Relaxed structures from a DFT study of Al(CH3CH(CH3)O)Cl adsorbed on Al-terminated Al3Ti(110)

They can include metastable forms and reference structures, such as a clean host or a free molecule. Learned potentials proposed many of the starting structures, and made any amorphous part.

A slab (Al67C3ClH7OTi18), relaxed in rev-vdW-DF2 with the first 48 atoms held:
97
Lattice="10.842 0 0 -2.7105 12.9145 0 0 0 25" pbc="T T F"
Al 1.355 2.152 6
Al 4.066 2.152 6
Al 6.776 2.152 6
Al 9.487 2.152 6
Al -1.355 6.457 6
Al 1.355 6.457 6
Al 4.066 6.457 6
Al 6.776 6.457 6
Al -1.355 10.762 6
Al 1.355 10.762 6
Al 4.066 10.762 6
Al 6.776 10.762 6
Al 0 0 7.355
Ti 2.711 0 7.355
Al 5.421 0 7.355
Ti 8.132 0 7.355
Ti 0 4.305 7.355
Al 2.71 4.305 7.355
Ti 5.421 4.305 7.355
Al 8.132 4.305 7.355
Al 0 8.61 7.355
Ti 2.711 8.61 7.355
Al 5.421 8.61 7.355
Ti 8.131 8.61 7.355
Al 1.355 2.152 8.71
Al 4.066 2.152 8.71
Al 6.776 2.152 8.71
Al 9.487 2.152 8.71
Al -1.355 6.457 8.71
Al 1.355 6.457 8.71
Al 4.066 6.457 8.71
Al 6.776 6.457 8.71
Al -1.355 10.762 8.71
Al 1.355 10.762 8.71
Al 4.066 10.762 8.71
Al 6.776 10.762 8.71
Ti 0 0 10.066
Al 2.711 0 10.066
Ti 5.421 0 10.066
Al 8.132 0 10.066
Al 0 4.305 10.066
Ti 2.71 4.305 10.066
Al 5.421 4.305 10.066
Ti 8.132 4.305 10.066
Ti 0 8.61 10.066
Al 2.711 8.61 10.066
Ti 5.421 8.61 10.066
Al 8.131 8.61 10.066
Al 1.351 2.149 11.406
Al 4.065 2.151 11.411
Al 6.775 2.155 11.411
Al 9.484 2.153 11.408
Al -1.353 6.46 11.376
Al 1.355 6.455 11.406
Al 4.067 6.454 11.38
Al 6.781 6.456 11.437
Al -1.352 10.771 11.389
Al 1.36 10.767 11.41
Al 4.073 10.759 11.408
Al 6.782 10.758 11.406
Ti 2.717 0.002 12.785
Ti -0.007 4.305 12.781
Ti 5.406 4.311 12.785
Ti 2.719 8.608 12.777
Ti 8.155 8.609 12.794
Ti 5.426 12.91 12.793
Al 0.035 8.634 12.912
Al 5.423 8.561 12.923
Al 5.428 0.003 12.972
Al 2.695 4.285 12.955
Al 8.116 4.336 12.986
Al -2.706 12.906 12.978
Al 4.014 6.435 14.007
Al -1.309 6.458 13.983
Al -1.303 10.79 14.026
Al 6.765 10.753 14.045
Al 1.35 2.151 14.063
Al 4.067 2.155 14.065
Al 6.773 2.16 14.064
Al 9.483 2.152 14.059
Al 1.355 6.463 14.058
Al 4.072 10.748 14.061
Al 1.378 10.761 14.068
Al 6.688 6.39 14.213
Al 8.093 8.479 15.413
O 7.024 7.072 15.962
H 5.563 4.866 16.67
H 4.424 7.206 16.822
H 7.27 4.708 17.172
Cl -1.921 9.287 17.234
C 6.493 6.73 17.289
C 6.322 5.225 17.384
H 5.379 8.59 17.425
C 5.211 7.508 17.533
H 7.266 7.064 18
H 5.996 4.95 18.398
H 4.841 7.318 18.552

A slab (Al67C3ClH7OTi18), relaxed in rev-vdW-DF2 with the first 48 atoms held:
97
Lattice="10.842 0 0 -2.7105 12.9145 0 0 0 25" pbc="T T F"
Al 1.355 2.152 6
Al 4.066 2.152 6
Al 6.776 2.152 6
Al 9.487 2.152 6
Al -1.355 6.457 6
Al 1.355 6.457 6
Al 4.066 6.457 6
Al 6.776 6.457 6
Al -1.355 10.762 6
Al 1.355 10.762 6
Al 4.066 10.762 6
Al 6.776 10.762 6
Al 0 0 7.355
Ti 2.711 0 7.355
Al 5.421 0 7.355
Ti 8.132 0 7.355
Ti 0 4.305 7.355
Al 2.71 4.305 7.355
Ti 5.421 4.305 7.355
Al 8.132 4.305 7.355
Al 0 8.61 7.355
Ti 2.711 8.61 7.355
Al 5.421 8.61 7.355
Ti 8.131 8.61 7.355
Al 1.355 2.152 8.71
Al 4.066 2.152 8.71
Al 6.776 2.152 8.71
Al 9.487 2.152 8.71
Al -1.355 6.457 8.71
Al 1.355 6.457 8.71
Al 4.066 6.457 8.71
Al 6.776 6.457 8.71
Al -1.355 10.762 8.71
Al 1.355 10.762 8.71
Al 4.066 10.762 8.71
Al 6.776 10.762 8.71
Ti 0 0 10.066
Al 2.711 0 10.066
Ti 5.421 0 10.066
Al 8.132 0 10.066
Al 0 4.305 10.066
Ti 2.71 4.305 10.066
Al 5.421 4.305 10.066
Ti 8.132 4.305 10.066
Ti 0 8.61 10.066
Al 2.711 8.61 10.066
Ti 5.421 8.61 10.066
Al 8.131 8.61 10.066
Al 1.356 2.15 11.408
Al 9.486 2.148 11.385
Al 4.063 2.155 11.381
Al 6.771 2.152 11.43
Al 1.35 6.461 11.409
Al 4.063 6.466 11.387
Al 6.771 6.454 11.411
Al 9.479 6.454 11.409
Al -1.353 10.758 11.409
Al 1.356 10.763 11.407
Al 4.067 10.764 11.413
Al 6.778 10.761 11.409
Ti 2.715 0 12.78
Ti 8.144 0.006 12.789
Ti -0.009 4.303 12.78
Ti 5.397 4.303 12.791
Ti 2.703 8.615 12.788
Ti 8.127 8.6 12.792
Al 2.676 4.325 12.915
Al 8.131 4.261 12.914
Al 5.433 0.027 12.982
Al -0.007 8.611 12.97
Al 5.415 8.603 12.984
Al -2.697 12.897 12.954
Al 9.539 2.13 14.016
Al 4.017 2.153 13.99
Al 6.786 6.445 14.05
Al 4.015 6.48 14.026
Al 1.355 2.157 14.061
Al 9.479 6.444 14.062
Al 1.333 6.455 14.066
Al -1.354 10.762 14.065
Al 1.359 10.764 14.059
Al 4.071 10.771 14.067
Al 6.772 10.764 14.062
Al 6.858 2.09 14.181
Al 5.48 4.164 15.419
O 6.592 2.774 15.932
H 8.084 1.651 16.784
H 8.758 4.046 16.836
C 7.361 2.414 17.129
Cl 4.564 4.984 17.195
C 8.117 3.632 17.63
H 5.899 0.932 17.72
H 7.42 4.413 17.971
C 6.423 1.797 18.151
H 5.677 2.531 18.486
H 8.76 3.353 18.478
H 6.995 1.454 19.026

A slab (Al67C3ClH7OTi18), relaxed in rev-vdW-DF2 with the first 48 atoms held:
97
Lattice="10.842 0 0 -2.7105 12.9145 0 0 0 25" pbc="T T F"
Al 1.355 2.152 6
Al 4.066 2.152 6
Al 6.776 2.152 6
Al 9.487 2.152 6
Al -1.355 6.457 6
Al 1.355 6.457 6
Al 4.066 6.457 6
Al 6.776 6.457 6
Al -1.355 10.762 6
Al 1.355 10.762 6
Al 4.066 10.762 6
Al 6.776 10.762 6
Al 0 0 7.355
Ti 2.711 0 7.355
Al 5.421 0 7.355
Ti 8.132 0 7.355
Ti 0 4.305 7.355
Al 2.71 4.305 7.355
Ti 5.421 4.305 7.355
Al 8.132 4.305 7.355
Al 0 8.61 7.355
Ti 2.711 8.61 7.355
Al 5.421 8.61 7.355
Ti 8.131 8.61 7.355
Al 1.355 2.152 8.71
Al 4.066 2.152 8.71
Al 6.776 2.152 8.71
Al 9.487 2.152 8.71
Al -1.355 6.457 8.71
Al 1.355 6.457 8.71
Al 4.066 6.457 8.71
Al 6.776 6.457 8.71
Al -1.355 10.762 8.71
Al 1.355 10.762 8.71
Al 4.066 10.762 8.71
Al 6.776 10.762 8.71
Ti 0 0 10.066
Al 2.711 0 10.066
Ti 5.421 0 10.066
Al 8.132 0 10.066
Al 0 4.305 10.066
Ti 2.71 4.305 10.066
Al 5.421 4.305 10.066
Ti 8.132 4.305 10.066
Ti 0 8.61 10.066
Al 2.711 8.61 10.066
Ti 5.421 8.61 10.066
Al 8.131 8.61 10.066
Al 6.774 2.15 11.375
Al 1.354 2.156 11.381
Al 4.066 2.155 11.406
Al 9.482 2.154 11.437
Al -1.354 6.455 11.411
Al 1.356 6.458 11.411
Al 4.069 6.461 11.406
Al 6.779 6.456 11.408
Al -1.363 10.765 11.408
Al 1.351 10.757 11.41
Al 4.062 10.753 11.39
Al 6.771 10.766 11.406
Ti 2.701 0.002 12.778
Ti 8.108 0.001 12.794
Ti 0.014 4.299 12.785
Ti 5.428 4.305 12.781
Ti 2.704 8.608 12.785
Ti 8.126 8.614 12.793
Al -0.002 0.049 12.925
Al 2.675 12.89 12.912
Al 2.726 4.325 12.955
Al 8.146 4.274 12.985
Al -0.008 8.607 12.972
Al 5.416 8.618 12.978
Al 1.405 2.175 14.009
Al 6.728 2.151 13.981
Al 4.014 10.735 14.026
Al 6.787 10.771 14.045
Al 4.064 2.146 14.058
Al -1.353 6.45 14.063
Al 1.354 6.455 14.065
Al 4.07 6.458 14.063
Al 6.78 6.458 14.059
Al -1.362 10.777 14.061
Al 1.332 10.764 14.068
Al 9.573 2.221 14.21
Al 8.171 0.133 15.414
O 9.232 1.545 15.96
H -0.334 3.859 16.664
H 0.983 1.63 16.867
H 8.788 3.893 17.147
Cl 4.628 12.243 17.236
C 9.716 1.936 17.291
H 0.131 0.172 17.446
C 9.77 3.451 17.374
C 0.209 1.263 17.561
H 8.961 1.549 17.995
H -0.779 3.76 18.388
H 0.541 1.48 18.587

A slab (Al67C3ClH7OTi18), relaxed in rev-vdW-DF2 with the first 48 atoms held:
97
Lattice="10.842 0 0 -2.7105 12.9145 0 0 0 25" pbc="T T F"
Al 1.355 2.152 6
Al 4.066 2.152 6
Al 6.776 2.152 6
Al 9.487 2.152 6
Al -1.355 6.457 6
Al 1.355 6.457 6
Al 4.066 6.457 6
Al 6.776 6.457 6
Al -1.355 10.762 6
Al 1.355 10.762 6
Al 4.066 10.762 6
Al 6.776 10.762 6
Al 0 0 7.355
Ti 2.711 0 7.355
Al 5.421 0 7.355
Ti 8.132 0 7.355
Ti 0 4.305 7.355
Al 2.71 4.305 7.355
Ti 5.421 4.305 7.355
Al 8.132 4.305 7.355
Al 0 8.61 7.355
Ti 2.711 8.61 7.355
Al 5.421 8.61 7.355
Ti 8.131 8.61 7.355
Al 1.355 2.152 8.71
Al 4.066 2.152 8.71
Al 6.776 2.152 8.71
Al 9.487 2.152 8.71
Al -1.355 6.457 8.71
Al 1.355 6.457 8.71
Al 4.066 6.457 8.71
Al 6.776 6.457 8.71
Al -1.355 10.762 8.71
Al 1.355 10.762 8.71
Al 4.066 10.762 8.71
Al 6.776 10.762 8.71
Ti 0 0 10.066
Al 2.711 0 10.066
Ti 5.421 0 10.066
Al 8.132 0 10.066
Al 0 4.305 10.066
Ti 2.71 4.305 10.066
Al 5.421 4.305 10.066
Ti 8.132 4.305 10.066
Ti 0 8.61 10.066
Al 2.711 8.61 10.066
Ti 5.421 8.61 10.066
Al 8.131 8.61 10.066
Al 1.354 2.154 11.409
Al 4.065 2.15 11.413
Al 6.776 2.151 11.407
Al 9.485 2.156 11.409
Al 4.069 6.448 11.387
Al -1.347 6.46 11.409
Al 1.361 6.46 11.411
Al 6.782 6.454 11.409
Al -1.355 10.766 11.385
Al 1.36 10.763 11.431
Al 4.069 10.759 11.382
Al 6.776 10.765 11.408
Ti 8.127 0 12.78
Ti 0.005 4.314 12.792
Ti 5.428 4.299 12.788
Ti 2.735 8.611 12.791
Ti 8.141 8.611 12.78
Ti -0.012 12.909 12.789
Al 5.455 8.589 12.915
Al 0.001 8.653 12.914
Al 10.829 0.017 12.954
Al 2.717 4.312 12.984
Al 8.139 4.304 12.97
Al 2.699 12.887 12.982
Al 4.117 6.434 14.026
Al 1.346 6.469 14.05
Al -1.408 10.784 14.016
Al 4.114 10.762 13.991
Al 4.061 2.143 14.067
Al 1.359 2.151 14.062
Al 6.772 2.15 14.059
Al 9.486 2.153 14.065
Al -1.347 6.471 14.061
Al 6.799 6.46 14.066
Al 6.776 10.758 14.061
Al 1.274 10.823 14.183
Al 2.654 8.749 15.419
O 1.539 10.135 15.934
H -0.626 8.838 16.808
H 0.032 11.238 16.785
C 0.757 10.477 17.128
Cl 3.573 7.929 17.194
C 0.006 9.248 17.611
H 2.205 11.963 17.747
H 0.706 8.469 17.95
C 1.683 11.089 18.165
H -0.646 9.514 18.456
H 2.43 10.356 18.499
H 1.101 11.419 19.038

A slab (Al67C3ClH7OTi18), relaxed in rev-vdW-DF2 with the first 48 atoms held:
97
Lattice="10.842 0 0 -2.7105 12.9145 0 0 0 25" pbc="T T F"
Al 1.355 2.152 6
Al 4.066 2.152 6
Al 6.776 2.152 6
Al 9.487 2.152 6
Al -1.355 6.457 6
Al 1.355 6.457 6
Al 4.066 6.457 6
Al 6.776 6.457 6
Al -1.355 10.762 6
Al 1.355 10.762 6
Al 4.066 10.762 6
Al 6.776 10.762 6
Al 0 0 7.355
Ti 2.711 0 7.355
Al 5.421 0 7.355
Ti 8.132 0 7.355
Ti 0 4.305 7.355
Al 2.71 4.305 7.355
Ti 5.421 4.305 7.355
Al 8.132 4.305 7.355
Al 0 8.61 7.355
Ti 2.711 8.61 7.355
Al 5.421 8.61 7.355
Ti 8.131 8.61 7.355
Al 1.355 2.152 8.71
Al 4.066 2.152 8.71
Al 6.776 2.152 8.71
Al 9.487 2.152 8.71
Al -1.355 6.457 8.71
Al 1.355 6.457 8.71
Al 4.066 6.457 8.71
Al 6.776 6.457 8.71
Al -1.355 10.762 8.71
Al 1.355 10.762 8.71
Al 4.066 10.762 8.71
Al 6.776 10.762 8.71
Ti 0 0 10.066
Al 2.711 0 10.066
Ti 5.421 0 10.066
Al 8.132 0 10.066
Al 0 4.305 10.066
Ti 2.71 4.305 10.066
Al 5.421 4.305 10.066
Ti 8.132 4.305 10.066
Ti 0 8.61 10.066
Al 2.711 8.61 10.066
Ti 5.421 8.61 10.066
Al 8.131 8.61 10.066
Al 4.065 2.149 11.38
Al 6.777 2.15 11.408
Al 1.35 2.151 11.435
Al 9.484 2.155 11.379
Al -1.358 6.466 11.387
Al 1.35 6.455 11.41
Al 4.058 6.454 11.409
Al 6.771 6.462 11.408
Al -1.354 10.765 11.412
Al 1.357 10.761 11.409
Al 4.069 10.759 11.409
Al 6.777 10.764 11.408
Ti 2.725 0.007 12.786
Ti 8.137 0 12.78
Ti -0.023 4.303 12.792
Ti 5.413 4.304 12.778
Ti 2.707 8.602 12.791
Ti 8.125 8.616 12.787
Al 2.709 4.26 12.923
Al 8.097 4.327 12.913
Al 0.016 0.031 12.986
Al -0.005 8.605 12.981
Al 5.415 8.611 12.97
Al 2.725 12.896 12.956
Al 4.117 2.133 14.006
Al 9.438 2.151 13.985
Al 1.367 6.451 14.047
Al 9.438 6.484 14.024
Al 6.776 2.157 14.061
Al 4.059 6.443 14.062
Al 6.755 6.455 14.066
Al -1.349 10.77 14.065
Al 1.352 10.763 14.063
Al 4.068 10.762 14.065
Al 6.782 10.765 14.059
Al 1.442 2.091 14.211
Al 0.034 4.176 15.411
O 1.106 2.773 15.961
H 2.608 0.594 16.672
H 3.7 2.958 16.821
H 0.904 0.404 17.171
Cl -0.8 4.984 17.231
C 1.641 2.44 17.288
C 1.841 0.939 17.384
H 2.719 4.321 17.428
C 2.908 3.242 17.534
H 0.862 2.76 17.999
H 2.17 0.67 18.398
H 3.282 3.058 18.552
